Relaxed surfaces of Li2BaSn (Pmmn)

Miller indices refer to the conventional cell with roughly a = 5.0 Å, b = 7.2 Å, c = 6.3 Å. A slab's termination, or an adsorbate's site, needn't be the most stable one. Unless it was free, the lattice is the bulk crystal's, which may come from another functional.

A (011) slab (6 Ba, 12 Li and 6 Sn atoms), relaxed in r2SCAN:
24
Lattice="4.9247 0 0 0 9.6463 0 0 0 28.8552" pbc="T T F"
Li 3.693 0.716 7.996
Ba 1.231 3.982 8.148
Li 1.231 7.403 9.116
Sn 1.231 0.651 9.402
Li 3.693 8.573 9.829
Sn 3.693 5.787 9.906
Ba 3.693 2.334 11.386
Li 1.231 5.245 11.351
Ba 1.231 8.362 12.644
Li 3.693 5.509 12.787
Li 1.231 1.998 14.169
Sn 1.231 4.883 14.188
Sn 3.693 0.493 14.667
Li 3.693 3.378 14.686
Li 1.231 9.513 16.068
Ba 3.693 6.66 16.211
Li 3.693 0.131 17.505
Ba 1.231 3.042 17.469
Sn 1.231 9.234 18.949
Li 1.231 6.449 19.027
Sn 3.693 4.725 19.454
Li 3.693 7.619 19.739
Ba 3.693 1.394 20.707
Li 1.231 4.66 20.859

A (101) slab (6 Ba, 12 Li and 6 Sn atoms), relaxed in r2SCAN:
24
Lattice="7.201 0 0 0 8.0901 0 0 0 26.3431" pbc="T T F"
Li 3.716 6.468 7.985
Li 7.086 6.468 7.985
Ba 1.8 1.445 8.665
Sn 1.8 4.857 9.162
Sn 5.401 0.175 9.42
Ba 5.401 3.867 9.789
Li 0.39 6.884 10.667
Li 3.211 6.884 10.667
Li 3.946 1.26 11.776
Li 6.855 1.26 11.776
Ba 1.8 4.22 12.674
Sn 1.8 7.899 12.984
Sn 5.401 3.189 13.359
Ba 5.401 6.867 13.669
Li 0.346 1.738 14.567
Li 3.255 1.738 14.567
Li 3.99 4.204 15.676
Li 6.811 4.204 15.676
Ba 1.8 7.221 16.554
Sn 1.8 2.823 16.923
Sn 5.401 6.231 17.181
Ba 5.401 1.553 17.678
Li 0.115 4.62 18.358
Li 3.485 4.62 18.358

A (001) slab (4 Ba, 8 Li and 4 Sn atoms), relaxed in r2SCAN:
16
Lattice="4.9247 0 0 0 7.201 0 0 0 27.1949" pbc="T T F"
Ba 3.693 5.401 8.406
Sn 3.693 1.8 9.456
Li 1.231 0.437 9.663
Li 1.231 3.164 9.663
Li 3.693 3.89 11.233
Li 3.693 6.912 11.233
Sn 1.231 5.401 11.535
Ba 1.231 1.8 12.799
Ba 3.693 5.401 14.396
Sn 3.693 1.8 15.66
Li 1.231 0.289 15.962
Li 1.231 3.311 15.962
Li 3.693 4.037 17.532
Li 3.693 6.764 17.532
Sn 1.231 5.401 17.739
Ba 1.231 1.8 18.789

A (010) slab (4 Ba, 8 Li and 4 Sn atoms), relaxed in r2SCAN:
16
Lattice="4.9247 0 0 0 6.4186 0 0 0 29.4802" pbc="T T F"
Li 1.231 5.403 7.961
Sn 3.693 5.133 9.345
Ba 1.231 2.324 9.374
Li 1.231 5.688 10.782
Li 3.693 0.6 11.52
Sn 1.231 1.232 12.929
Ba 3.693 3.911 12.936
Li 3.693 0.631 14.383
Li 1.231 5.787 15.097
Ba 1.231 2.507 16.545
Sn 3.693 5.187 16.551
Li 1.231 5.818 17.96
Li 3.693 0.731 18.699
Sn 1.231 1.285 20.135
Ba 3.693 4.094 20.106
Li 3.693 1.016 21.519
